Relaxed crystal structures

Sr2MgSb2 (Cmc21), relaxed in HSEsol:
{"group": "Cmc2_1", "cell": {"a": 4.739, "b": 17.679, "c": 7.908}, "sites": [["Sr", "4a", 0, 0.0295, 0], ["Sr", "4a", 0, 0.2028, 0.3271], ["Mg", "4a", 0, 0.4056, 0.1546], ["Sb", "4a", 0, 0.1714, 0.7408], ["Sb", "4a", 0, 0.4362, 0.7893]]}

Mg2Si (Fm-3m), relaxed in HSEsol:
{"group": "Fm-3m", "cell": {"a": 6.31}, "sites": [["Mg", "8c", 0.25, 0.25, 0.25], ["Si", "4a", 0, 0, 0]]}

ZrPtSn (F-43m), relaxed in HSEsol:
{"group": "F-43m", "cell": {"a": 6.312}, "sites": [["Zr", "4a", 0, 0, 0], ["Pt", "4c", 0.25, 0.25, 0.25], ["Sn", "4b", 0.5, 0.5, 0.5]]}
